Relaxed surfaces of FePSe (P21/c)

Miller indices refer to the conventional cell with roughly a = 5.7 Å, b = 5.7 Å, c = 5.8 Å, beta = 112.7°. A slab's termination, or an adsorbate's site, needn't be the most stable one. Unless it was free, the lattice is the bulk crystal's, which may come from another functional.

A (100) slab (8 Fe, 8 P and 8 Se atoms), relaxed in r2SCAN with the first 12 atoms held:
24
Lattice="5.6845 0 0 0 5.7685 0 0 0 22.9961" pbc="T T F"
P 4.929 2.802 9.608
P 3.598 5.687 9.608
Fe 5.64 0.719 10.253
Fe 2.886 3.603 10.253
Se 2.118 1.474 10.643
Se 0.724 4.358 10.643
Se 4.961 1.41 12.353
Se 3.566 4.295 12.353
Fe 2.798 2.165 12.743
Fe 0.044 5.05 12.743
P 2.087 0.082 13.388
P 0.756 2.966 13.388
Se 3.552 1.491 7.045
Se 4.975 4.375 7.045
Fe 0.008 2.235 7.782
Fe 2.834 5.119 7.782
P 0.79 0.179 7.954
P 2.052 3.063 7.954
P 3.632 2.706 15.042
P 4.895 5.59 15.042
Fe 2.85 0.649 15.214
Fe 5.676 3.533 15.214
Se 0.709 1.393 15.951
Se 2.133 4.278 15.951
